Relaxed structures: amorphous Sn75Ge17In8 oxide

A learned potential made each cell by melting and quenching, and DFT then relaxed it at 0 K.

A cell of the glass, with its volume free (Ge6In2O65Sn25), relaxed in r2SCAN+rVV10:
98
Lattice="10.7066 0 0 0 10.7066 0 0 0 10.7066" pbc="T T T"
Sn 0.65 0.678 0.012
Sn 2.221 3.487 0.221
O 4.685 9.953 0.336
O 8.709 5.613 0.352
Sn 7.87 0.736 0.465
Sn 1.457 6.7 0.535
O 3.992 2.868 0.643
O 0.74 4.795 0.636
O 3.192 5.469 0.709
O 6.15 4.853 0.947
O 7.224 9.57 0.903
Sn 8.377 7.825 1.062
O 6.199 1.732 1.256
O 9.189 3.36 1.379
O 10.417 7.129 1.49
Sn 3.511 8.862 1.545
O 1.49 1.958 1.589
Ge 4.716 5.726 1.559
O 1.047 10.137 1.615
O 4.938 7.499 1.902
Sn 8.009 4.921 2.235
O 8.803 0.947 2.258
O 2.099 7.62 2.324
O 7.473 6.785 2.578
O 9.077 9.021 2.596
Sn 0.273 8.556 2.769
O 3.625 10.42 2.771
Ge 5.858 2.327 2.913
Sn 1.846 0.728 3.129
Sn 9.452 2.542 3.32
O 7.282 3.338 3.261
O 4.769 5.451 3.315
O 4.27 2.873 3.353
In 7.87 10.329 3.635
O 9.628 4.572 3.653
O 1.992 4.739 3.766
O 6.034 0.871 3.877
Sn 5.785 7.137 4.062
O 6.264 9.08 4.129
O 0.54 1.972 4.154
O 1.102 9.718 4.174
O 10.508 7.457 4.443
Sn 0.46 5.583 4.646
Sn 4.533 10.325 4.628
Sn 3.652 4.191 4.749
O 8.624 1.436 4.775
O 3.954 8.312 4.771
O 2.863 0.939 4.898
O 7.05 5.85 4.907
O 8.563 9.711 5.574
O 4.423 5.682 5.863
Sn 0.684 8.712 5.927
O 1.705 6.767 6.022
Sn 1.262 1.741 6.112
Ge 9.191 0.718 6.299
O 4.603 3.05 6.312
O 2.186 3.655 6.322
O 0.143 0.012 6.387
O 10.543 5.044 6.445
O 5.444 10.659 6.389
O 5.861 7.608 6.503
O 7.364 3.557 6.655
Sn 6.4 5.462 6.734
Sn 3.738 7.5 6.666
Sn 6.962 9.333 6.718
O 10.079 2.307 6.868
O 2.418 9.135 6.979
In 6.203 1.882 7.183
O 10.09 8.162 7.319
O 7.848 0.651 7.413
Sn 9.123 4.02 7.544
O 2.442 1.381 7.649
Ge 3.4 2.901 7.712
Sn 1.395 5.535 7.851
O 8.092 5.8 7.929
O 3.051 6.575 8.263
O 5.582 5.068 8.529
O 7.514 8.812 8.469
O 4.588 8.992 8.501
O 4.759 2.189 8.691
O 2.579 4.005 8.888
O 10.529 4.647 8.864
Sn 2.761 9.627 8.937
Ge 10.377 8.417 9
O 0.76 9.858 9.202
O 0.672 6.967 9.359
O 8.367 3.546 9.518
O 6.455 0.541 9.678
Sn 7.108 5.384 9.738
Sn 6.148 9.094 9.852
O 2.701 0.572 10.14
O 9.478 0.758 10.14
O 0.525 2.617 10.104
O 9.354 8.713 10.31
Sn 4.703 1.259 10.506
Ge 9.936 3.972 10.491
O 6.723 7.251 10.505
O 2.622 8.286 10.555

A cell of the glass, with its volume free (Ge5In4O66Sn25), relaxed in r2SCAN+rVV10:
100
Lattice="10.8538 0 0 0 10.8538 0 0 0 10.8538" pbc="T T T"
Sn 10.063 3.339 0.045
Sn 5.674 5.228 0.048
Sn 2.854 2.783 0.13
O 5.139 3.009 0.062
O 0.963 10.538 0.13
O 3.633 0.936 0.242
O 10.598 5.367 0.206
Sn 9.003 6.708 0.215
O 8.301 2.599 0.703
Sn 5.544 1.16 1.066
O 7.705 8.135 1.274
O 5.374 9.895 1.377
O 1.916 6.779 1.504
O 9.83 10.019 1.496
O 2.699 9.496 1.619
O 2.367 3.782 1.697
O 5.28 5.323 1.932
O 10.232 3.357 2.076
Sn 0.947 10.321 2.218
O 9.608 6.854 2.252
Ge 8.416 2.593 2.47
O 6.665 1.806 2.591
Sn 8.934 8.694 2.767
O 4.277 0.932 2.862
Sn 0.648 6.724 2.944
O 1.296 1.238 3.002
Sn 4.151 9.719 3.032
Sn 1.049 3.264 3.113
O 9.135 1.212 3.274
O 7.91 4.035 3.4
O 0.19 8.754 3.444
Sn 6.144 4.933 3.616
O 4.269 7.91 3.74
O 0.855 5.056 3.957
O 2.323 10.099 4.144
O 5.797 10.097 4.207
Sn 5.631 1.309 4.349
O 6.998 6.608 4.305
O 2.698 2.929 4.433
O 8.595 9.526 4.498
O 5.301 3.286 4.56
O 4.406 5.562 4.763
O 0.14 2.489 4.918
O 9.769 6.488 4.876
O 1.816 7.19 4.866
Sn 1.948 1.14 5.099
In 9.236 0.798 5.233
Ge 3.765 4.015 5.369
Sn 1.122 8.992 5.504
Ge 8.174 6.314 5.576
Sn 3.979 7.471 5.601
O 7.104 0.881 5.65
O 0.363 10.786 5.749
O 3.859 0.846 5.804
Sn 7.006 9.592 5.784
Sn 0.569 5.917 5.961
O 2.232 4.768 6.292
O 7.647 5.014 6.602
O 7.895 7.797 6.551
O 2.842 8.971 6.595
Ge 10.757 2.927 6.651
O 5.34 8.933 6.703
O 10.289 4.568 6.78
O 0.065 7.799 6.798
O 4.396 3.738 7.002
O 9.581 1.7 7.123
O 1.413 2.128 7.159
O 8.294 10.15 7.293
O 4.013 6.521 7.359
Sn 4.094 10.465 7.449
Sn 9.279 8.425 7.967
O 5.475 0.896 8.095
Sn 3.025 4.874 8.177
O 7.265 2.765 8.457
Sn 5.303 2.808 8.607
Sn 8.027 4.713 8.56
O 2.535 0.044 8.669
In 0.602 0.925 8.724
In 7.972 0.872 8.713
O 1.327 5.763 8.669
O 10.727 9.65 8.712
O 5.926 4.83 8.933
O 8.89 6.639 8.925
O 9.643 3.654 9.023
O 3.286 3.059 9.066
In 4.327 7.486 9.106
O 4.715 9.527 9.447
O 2.472 8.138 9.845
O 8.404 9.16 9.805
O 9.685 0.761 9.936
O 3.67 5.593 10.087
O 0.963 2.446 10.339
O 5.945 7.285 10.356
O 6.801 0.349 10.533
Sn 1.31 6.616 10.48
Ge 10.11 9.857 10.458
Sn 2.891 9.992 10.468
O 10.569 8 10.743
O 7.751 5.174 10.809
Sn 6.546 9.185 10.761

A cell of the glass, with its volume free (Ge6In2O65Sn25), relaxed in r2SCAN+rVV10:
98
Lattice="10.7393 0 0 0 10.7393 0 0 0 10.7393" pbc="T T T"
O 7.693 9.194 0.059
O 4.653 3.897 0.16
Sn 5.041 6.217 0.242
O 7.575 2.023 0.409
O 6.954 5.006 0.367
O 3.826 8.062 0.511
O 5.518 0.284 0.563
Ge 1.138 10.442 0.594
O 8.641 7.105 0.858
O 2.875 10.253 1.034
Sn 8.692 5.101 1.422
O 1.745 3.879 1.68
O 3.672 5.748 1.695
O 6.073 7.319 1.831
O 3.595 1.768 1.938
Sn 1.656 5.955 1.884
O 0.092 10.399 2.004
O 9.506 3.124 2.149
Sn 3.841 3.71 2.056
Ge 4.939 0.726 2.2
Sn 7.85 8.559 2.176
O 8.033 10.513 2.162
Sn 8.141 1.678 2.332
O 1.55 7.894 2.365
O 10.473 5.51 2.496
Sn 3.5 8.676 2.537
O 5.729 4.463 2.768
O 6.161 1.802 2.915
O 4.967 9.933 3.006
O 9.674 8.15 3.245
Sn 0.441 3.582 3.278
O 8.032 5.696 3.252
Ge 0.445 9.251 3.309
Sn 5.966 6.343 3.624
O 2.214 9.779 3.702
O 1.956 5.34 3.807
O 4.094 7.225 3.964
O 1.401 2.161 4.149
O 7.045 8.065 4.061
O 4.027 3.285 4.189
O 8.128 2.521 4.272
Sn 9.72 6.284 4.294
Sn 6.026 3.319 4.46
O 10.24 4.34 4.949
O 0.057 9.926 4.94
O 7.956 10.499 4.908
O 6.154 5.151 5.296
Sn 2.536 6.513 5.388
O 0.519 7.072 5.42
Ge 7.883 1.34 5.57
Sn 2.678 2.806 5.592
Sn 1.856 10.21 5.709
O 6.244 1.888 5.914
Sn 7.417 8.868 5.868
O 3.234 0.819 5.988
O 8.693 6.8 5.955
O 2.892 8.532 6.032
O 5.593 9.864 6.312
O 2.344 4.733 6.369
O 9.264 1.362 6.671
O 1.114 2.389 6.782
O 4.066 6.428 6.823
Sn 10.095 3.467 6.88
O 8.17 3.805 6.964
O 6.463 7.541 7.002
O 4.086 2.974 7.103
O 9.164 9.117 7.071
In 7.163 5.566 7.184
Sn 4.611 8.334 7.197
Sn 10.195 7.187 7.313
In 4.95 1.007 7.42
O 0.812 10.665 7.645
Ge 9.787 10.671 7.68
O 10.608 5.223 7.798
Sn 3.707 4.73 8.012
O 1.225 7.511 7.992
O 5.756 4.68 8.525
Sn 1.567 1.728 8.719
O 8.685 6.923 8.699
O 3.44 8.849 8.729
O 6.438 1.827 8.839
O 10.472 2.74 8.804
O 5.754 10.073 8.905
O 3.398 0.866 8.968
O 9.046 0.162 9.208
O 2.225 3.696 9.156
O 3.556 6.124 9.496
Sn 0.414 4.495 9.626
O 6.146 7.226 9.683
Sn 2.139 7.619 9.718
Sn 7.222 0.295 9.999
Sn 6.396 3.417 10.014
Ge 7.814 7.573 10.05
Sn 4.136 10.088 10.151
O 0.887 9.044 10.323
O 9.439 4.54 10.481
O 0.968 1.218 10.551
O 1.08 6.149 10.688

A cell of the glass, with its volume free (Ge6In2O65Sn25), relaxed in r2SCAN+rVV10:
98
Lattice="10.734 0 0 0 10.734 0 0 0 10.734" pbc="T T T"
O 0.801 2.291 0.048
O 8.324 2.775 0.044
O 5.558 3.098 0.109
O 3.263 1.929 0.199
O 5.568 8.878 0.174
Sn 5.029 0.99 0.432
Ge 8.911 4.384 0.461
O 4.828 6.456 0.755
O 10.163 6.694 0.826
O 6.93 0.408 0.913
O 3.473 10.314 0.989
O 0.808 10.047 1.193
Ge 8.199 1.587 1.319
Sn 5.707 4.733 1.296
Sn 3.923 8.302 1.289
O 8.714 9.296 1.347
Sn 1.949 0.948 1.351
O 7.67 5.165 1.488
O 2.623 4.361 1.588
Sn 1.049 5.769 1.619
O 10.136 4.164 1.722
O 9.751 1.033 1.801
Sn 8.56 7.288 1.954
O 2.281 7.301 2.296
Ge 10.054 10.053 2.252
O 4.85 1.303 2.489
O 7.395 2.342 2.704
O 6.785 7.568 2.724
O 10.261 8.376 2.965
O 1.793 1.86 3.127
O 5.088 4.217 3.116
O 4.339 8.605 3.298
Ge 6.28 1.151 3.483
O 0.922 5.021 3.549
In 2.846 4.014 3.636
O 9.05 6.221 3.641
O 7.031 10.337 3.562
Sn 9.671 4.355 3.789
O 10.249 10.622 4.007
Sn 2.697 7.686 4.23
Sn 6.214 8.676 4.268
O 9.602 2.526 4.387
Sn 0.487 1.544 4.647
O 3.522 5.881 4.657
O 7.551 4.466 4.751
O 1.719 9.457 4.757
Sn 10.446 8.751 4.932
Sn 5.768 3.722 5.016
O 3.87 3.028 5.134
O 8.378 8.268 5.138
O 6.181 1.743 5.19
O 0.94 7.119 5.274
O 6.154 6.962 5.434
Sn 8.087 6.232 5.565
O 1.402 3.476 5.711
O 9.752 5.032 5.831
O 3.693 8.25 5.943
O 6.25 9.621 6.173
O 1.419 0.915 6.286
Sn 0.876 5.405 6.356
Sn 4.467 6.437 6.443
O 3.808 0.37 6.71
Sn 2.87 2.354 6.745
O 10.086 9.499 6.725
Sn 2.383 9.73 6.676
O 5.573 4.757 6.802
Sn 8.124 9.138 7.06
O 2.722 5.575 7.169
Sn 5.744 0.636 7.271
O 7.808 0.464 7.375
O 8.35 6.995 7.462
O 4.633 2.417 7.748
O 0.458 6.296 8.142
O 1.942 8.469 8.092
O 9.975 2.214 8.171
O 7.195 2.802 8.169
O 4.502 7.124 8.391
O 1.878 2.909 8.47
Ge 8.381 1.632 8.645
O 6.936 8.842 8.684
Sn 5.597 3.845 8.791
O 1.45 0.222 8.956
Sn 2.504 6.564 8.953
Ge 0.643 1.739 9.069
Sn 9.478 6.752 9.199
O 5.733 0.489 9.326
O 3.816 4.724 9.422
O 9.771 8.691 9.414
O 9.31 4.85 9.594
O 6.529 5.317 9.7
Sn 5.95 7.213 9.784
O 8.817 0.444 9.877
In 0.967 9.194 9.876
O 1.416 5.402 10.34
Sn 2.457 3.677 10.4
Sn 7.633 9.616 10.403
O 2.549 7.892 10.51
O 7.839 7.41 10.612

A cell of the glass, with its volume free (Ge5In4O66Sn25), relaxed in r2SCAN+rVV10:
100
Lattice="10.8471 0 0 0 10.8471 0 0 0 10.8471" pbc="T T T"
Sn 0.861 2.095 0.033
O 9.827 6.667 0.023
Ge 6.512 9.96 0.006
Sn 2.948 4.61 0.084
O 1.791 8.142 0.066
In 9.641 10.592 0.289
O 7.71 0.407 0.527
O 7.574 8.527 0.482
O 8.062 5.087 0.576
O 5.949 2.814 0.714
O 2.4 2.878 1.115
O 10.453 3.616 1.101
Sn 6.186 4.78 1.304
O 4.382 7.664 1.481
In 1.448 9.72 1.462
O 4.231 5.029 1.563
O 1.829 5.759 1.619
O 10.305 9.117 1.623
O 0.128 1.079 1.687
In 10.55 5.594 1.731
O 5.807 10.362 1.687
O 2.997 0.225 1.772
O 8.265 2.556 1.962
Sn 6.67 1.317 2.17
Ge 3.077 6.778 2.386
In 4.259 9.574 2.736
Sn 3.116 2.003 2.774
Sn 10.139 2.409 2.931
O 2.426 8.371 2.872
O 5.08 2.322 3.095
O 6.56 5.021 3.185
O 9.803 6.82 3.215
O 10.261 4.295 3.618
Sn 10.024 8.823 3.619
O 8.135 9.168 3.556
O 0.679 10.103 3.747
O 1.393 2.053 3.974
O 3.233 3.849 4.045
O 3.797 6.431 3.959
O 6.713 0.715 4.13
O 3.759 0.374 4.18
O 9.531 1.311 4.374
Sn 5.037 4.822 4.423
O 5.341 8.844 4.39
Sn 9.81 5.767 4.954
Sn 1.995 10.808 5.015
Sn 7.066 9.76 5.077
Sn 5.225 1.579 5.279
Sn 1.766 3.575 5.406
O 0.866 5.467 5.546
O 10.434 7.783 5.519
O 5.702 3.445 5.69
O 5.668 6.311 5.655
Sn 4.224 7.773 5.677
O 2.539 8.99 5.722
O 3.211 1.922 6.027
O 8.683 10.413 6.132
Sn 9.731 1.306 6.331
O 8.41 5.41 6.316
O 5.683 10.756 6.361
O 0.85 0.508 6.466
O 10.82 3.147 6.49
O 7.7 8.284 6.469
Sn 1.294 7.388 6.554
O 8.002 2.198 6.655
O 3.045 6.576 6.695
O 2.343 4.01 7.348
Sn 6.746 6.754 7.288
O 5.172 8.294 7.458
Sn 7.76 3.829 7.598
Sn 8.666 9.444 7.934
O 5.237 1.881 8.023
Sn 3.269 2.294 8.021
O 1.027 8.766 8.069
O 3.177 0.104 8.198
O 9.931 0.262 8.15
Sn 0.467 4.253 8.193
O 6.362 5.05 8.183
O 0.418 6.301 8.175
Sn 5.097 10.243 8.259
Sn 1.105 10.754 8.425
O 1.408 1.981 8.836
O 8.021 7.255 8.817
O 9.408 4.113 8.878
O 7.054 10.061 8.95
O 7.267 2.826 9.425
O 9.727 9.057 9.616
Sn 0.357 7.669 9.718
Ge 5.611 2.253 9.803
O 4.019 3.226 9.758
O 3.523 6.227 9.863
O 5.313 0.515 10.144
O 1.2 4.22 10.059
O 5.028 8.953 10.083
O 9.838 1.724 10.214
O 0.997 10.833 10.444
Ge 7.996 6.97 10.566
Ge 4.629 7.331 10.603
O 6.155 6.364 10.746
Sn 8.743 3.247 10.772

A cell of the glass, with its volume free (Ge6In2O65Sn25), relaxed in r2SCAN+rVV10:
98
Lattice="10.7662 0 0 0 10.7662 0 0 0 10.7662" pbc="T T T"
Sn 8.389 1.117 0.001
O 10.319 1.159 0.166
Sn 1.724 5.669 0.321
O 7.653 8.61 0.277
O 8.134 3.078 0.381
In 9.782 7.697 0.513
Sn 3.751 8.741 0.494
Sn 3.808 1.119 0.556
O 8.943 5.665 0.556
O 0.983 3.761 0.805
O 6.378 4.881 0.916
O 3.495 5.107 0.922
O 5.151 2.197 1.632
O 8.205 0.18 1.683
O 3.279 10.282 1.687
O 2.169 1.76 1.79
Sn 4.96 6.047 1.774
Sn 8.255 4.34 1.899
O 0.727 6.453 1.985
Ge 7.564 9.382 2.064
O 0.598 9.683 2.214
O 3.813 7.735 2.304
O 8.935 8.193 2.321
O 5.866 9.576 2.368
Ge 1.062 3.024 2.535
O 10.029 3.424 2.798
Sn 1.924 0.075 3.117
O 6.23 6.994 3.055
O 7.252 3.102 3.167
Ge 5.502 2.74 3.269
O 1.866 4.354 3.388
O 5.037 4.637 3.352
O 8.413 5.365 3.621
Sn 10.084 9.237 3.635
Ge 1.087 6.099 3.711
O 1.011 1.768 3.896
Sn 4.887 8.68 3.862
O 8.178 9.804 3.995
O 3.865 2.607 4.275
O 3.539 10.255 4.318
O 0.107 7.594 4.441
O 5.921 1.404 4.476
O 2.68 6.408 4.469
Sn 9.333 3.681 4.73
Sn 6.686 5.775 4.659
Sn 3.478 4.575 4.845
O 10.72 5.251 4.943
O 0.52 10.221 4.867
O 9.154 1.586 4.96
Sn 7.532 0.484 5.324
O 5.39 7.419 5.431
O 5.922 9.901 5.476
Sn 4.225 1.008 5.653
Sn 0.281 1.206 5.791
O 7.723 4.2 5.789
O 8.018 7.056 5.752
O 5.31 4.837 5.868
O 2.247 1.016 6.241
Sn 10.054 6.824 6.155
O 10.653 3.105 6.272
Sn 6.785 8.417 6.541
O 2.552 4.252 6.596
O 8.269 9.852 6.746
O 6.96 1.486 7.024
O 4.598 2.567 7.024
Sn 6.411 3.505 7.128
O 1.097 6.491 7.177
O 10.171 8.379 7.409
O 4.288 0.073 7.485
O 9.593 5.358 7.475
Sn 0.737 4.467 7.555
O 0.025 0.353 7.703
Sn 2.33 0.255 8.126
O 2.335 9.087 8.075
Ge 9.559 9.887 8.216
O 1.821 2.445 8.357
Sn 3.506 3.674 8.354
O 6.175 8.728 8.433
In 6.059 0.161 8.579
O 5.282 4.52 8.701
Sn 1.022 7.834 8.726
O 7.574 3.675 8.799
O 7.702 6.646 9.002
O 10.414 3.657 9.155
O 2.125 4.909 9.18
O 8.252 10.662 9.152
Sn 8.943 5.046 9.376
O 10.408 9.093 9.727
O 0.089 6.416 9.932
Ge 6.683 7.742 9.865
O 2.157 0.673 10.103
O 6.464 1.447 10.133
Sn 0.835 2.324 10.134
O 4.13 2.661 10.053
Sn 6.07 3.416 10.345
O 4.646 10.262 10.281
O 2.276 7.637 10.484
O 5.21 7.336 10.762
